Relaxed point defects in Nb5B6 (Cmmm)

Each is one defect in a periodic cell, named by the atoms that it adds and removes. Nearby atoms may have rearranged, and its site needn't be the most stable one. Unless it was free, the lattice is the bulk crystal's, which may come from another functional.

Sn in place of one Nb atom (B54Nb44Sn), relaxed in r2SCAN:
99
Lattice="9.4618 0 0 0 0 -9.9161 -4.7309 11.4011 0" pbc="T T T"
Nb 3.156 0.001 -9.914
Nb 6.311 0.001 -9.914
Nb 4.733 2.604 -9.91
B 4.734 5.187 -9.913
B 1.581 0.891 -8.263
B 4.734 0.904 -8.263
B 7.886 0.89 -8.263
B 0.003 1.734 -8.263
B 3.153 1.859 -8.262
B 6.314 1.859 -8.262
Sn 0.003 4.357 -8.262
Nb 3.129 4.437 -8.263
Nb 6.337 4.437 -8.263
Nb -1.563 6.959 -8.263
Nb 1.568 6.96 -8.263
Nb 4.733 6.965 -8.262
B -1.57 9.534 -8.263
B 1.575 9.534 -8.263
B 4.733 9.53 -8.263
B -3.147 10.487 -8.263
B 0.003 10.496 -8.263
B 3.152 10.487 -8.263
Nb 3.156 0.001 -6.611
Nb 6.311 0.001 -6.612
Nb 1.578 2.589 -6.601
Nb 4.733 2.604 -6.615
Nb 7.889 2.589 -6.602
B 4.734 5.187 -6.612
B 3.163 6.221 -6.604
B 6.304 6.221 -6.604
B 0.003 6.273 -6.567
Nb -3.148 8.794 -6.61
Nb 0.002 8.803 -6.602
Nb 3.153 8.793 -6.61
Nb 4.733 11.387 -6.608
B -1.604 5.228 -6.549
B 1.609 5.228 -6.549
B 1.579 0.904 -4.958
B 4.734 0.91 -4.959
B 7.888 0.903 -4.958
B 3.154 1.87 -4.966
B 6.313 1.869 -4.966
Nb 3.161 4.435 -4.953
Nb 6.307 4.435 -4.953
Nb 4.733 6.973 -4.952
B -1.575 9.545 -4.957
B 1.58 9.546 -4.958
B 4.733 9.533 -4.961
B -3.15 10.499 -4.955
B 0.003 10.506 -4.96
B 3.155 10.499 -4.955
B 0.003 1.862 -4.945
Nb 0.003 4.432 -4.927
Nb -1.578 6.983 -4.947
Nb 1.582 6.984 -4.947
Nb 3.157 0.009 -3.304
Nb 6.31 0.009 -3.304
Nb 1.583 2.601 -3.305
Nb 4.733 2.606 -3.305
Nb 7.884 2.601 -3.305
B -1.579 5.191 -3.304
B 1.584 5.191 -3.304
B 4.734 5.189 -3.304
B 0.002 6.228 -3.304
B 3.162 6.214 -3.304
B 6.305 6.214 -3.304
Nb -3.152 8.801 -3.304
Nb 0.002 8.811 -3.304
Nb 3.157 8.801 -3.304
Nb -4.729 11.393 -3.305
B 1.579 0.904 -1.651
B 4.733 0.91 -1.65
B 7.888 0.903 -1.651
B 0.002 1.862 -1.664
Nb 0.003 4.432 -1.682
Nb 3.161 4.435 -1.655
Nb 6.307 4.435 -1.656
Nb -1.578 6.984 -1.663
Nb 1.582 6.984 -1.662
Nb 4.733 6.973 -1.657
B -1.575 9.545 -1.652
B 1.58 9.546 -1.651
B -3.15 10.499 -1.653
B 3.155 10.499 -1.654
B 3.154 1.869 -1.643
B 6.313 1.869 -1.643
B 4.733 9.533 -1.648
B 0.003 10.506 -1.649
B -1.604 5.228 -0.06
B 1.609 5.228 -0.06
Nb 1.577 2.589 -0.008
Nb 7.89 2.589 -0.007
B 3.163 6.221 -0.005
B 6.304 6.221 -0.005
B 0.002 6.272 -0.042
Nb -3.148 8.793 0.001
Nb 0.002 8.803 -0.008
Nb 3.153 8.793 0.001
Nb 4.733 11.387 -0.001

Sn in place of one B atom (B53Nb45Sn), relaxed in r2SCAN:
99
Lattice="9.4618 0 0 0 0 -9.9161 -4.7309 11.4011 0" pbc="T T T"
B 1.576 0.9 -8.26
B 4.731 0.911 -8.257
B 7.886 0.9 -8.26
B 0 1.849 -8.264
B 3.153 1.864 -8.26
B 6.309 1.864 -8.26
Nb 4.731 6.965 -8.253
B 4.731 9.543 -8.265
B -1.587 9.56 -8.252
B 1.587 9.56 -8.252
B -3.157 10.506 -8.261
B 3.157 10.506 -8.261
Nb 0 4.357 -8.171
Nb 3.174 4.414 -8.235
Nb 6.288 4.414 -8.235
B 0 10.526 -8.239
Nb -1.686 7.025 -8.109
Nb 1.686 7.025 -8.109
Nb 0 0.006 -6.61
Nb 3.152 0.006 -6.605
Nb 6.31 0.006 -6.605
Nb 1.579 2.593 -6.604
Nb 4.731 2.592 -6.604
Nb 7.883 2.593 -6.604
B -1.589 5.18 -6.59
B 1.589 5.18 -6.59
B 4.731 5.187 -6.587
B 0 6.214 -6.593
B 3.185 6.191 -6.572
B 6.277 6.191 -6.572
Nb -3.164 8.812 -6.601
Nb 0 8.814 -6.601
Nb 3.164 8.812 -6.601
B 1.576 0.9 -4.958
B 4.731 0.899 -4.958
B 7.885 0.9 -4.958
B 0 1.858 -4.958
B 3.155 1.859 -4.958
B 6.306 1.859 -4.958
Nb 0 4.433 -4.958
Nb 3.159 4.412 -4.958
Nb 6.303 4.412 -4.958
Nb -1.583 6.971 -4.958
Nb 1.583 6.971 -4.958
Nb 4.731 6.983 -4.958
B -1.581 9.551 -4.958
B 1.581 9.551 -4.958
B 4.731 9.551 -4.958
B -3.155 10.511 -4.958
B 0 10.507 -4.958
B 3.155 10.511 -4.958
Nb 0 0.006 -3.306
Nb 3.152 0.006 -3.311
Nb 6.31 0.006 -3.311
Nb 1.579 2.593 -3.312
Nb 4.731 2.592 -3.312
Nb 7.883 2.593 -3.312
B -1.589 5.18 -3.326
B 1.589 5.18 -3.326
B 4.731 5.187 -3.33
B 0 6.214 -3.324
B 3.185 6.191 -3.344
B 6.277 6.191 -3.344
Nb -3.164 8.812 -3.315
Nb 0 8.814 -3.315
Nb 3.164 8.812 -3.315
Nb -1.686 7.025 -1.807
Nb 1.686 7.025 -1.807
B 1.576 0.9 -1.657
B 4.731 0.911 -1.659
B 7.886 0.9 -1.657
B 0 1.849 -1.652
B 3.153 1.864 -1.656
B 6.309 1.864 -1.656
Nb 0 4.357 -1.745
Nb 3.174 4.414 -1.681
Nb 6.288 4.414 -1.681
Nb 4.731 6.965 -1.663
B 4.731 9.543 -1.651
B -1.587 9.56 -1.664
B 1.587 9.56 -1.664
B -3.157 10.506 -1.655
B 0 10.526 -1.677
B 3.157 10.506 -1.655
Nb 3.146 0.017 0
Nb 6.316 0.017 0
Nb 1.579 2.584 0
Nb 4.731 2.599 0
Nb 7.883 2.584 0
B -1.757 5.007 0
B 1.757 5.007 0
B 4.731 5.188 0
B 3.172 6.193 0
B 6.29 6.193 0
Sn 0 6.34 0
Nb -3.152 8.803 0
Nb 3.152 8.803 0
Nb 0 8.953 0
Nb 4.731 11.396 0
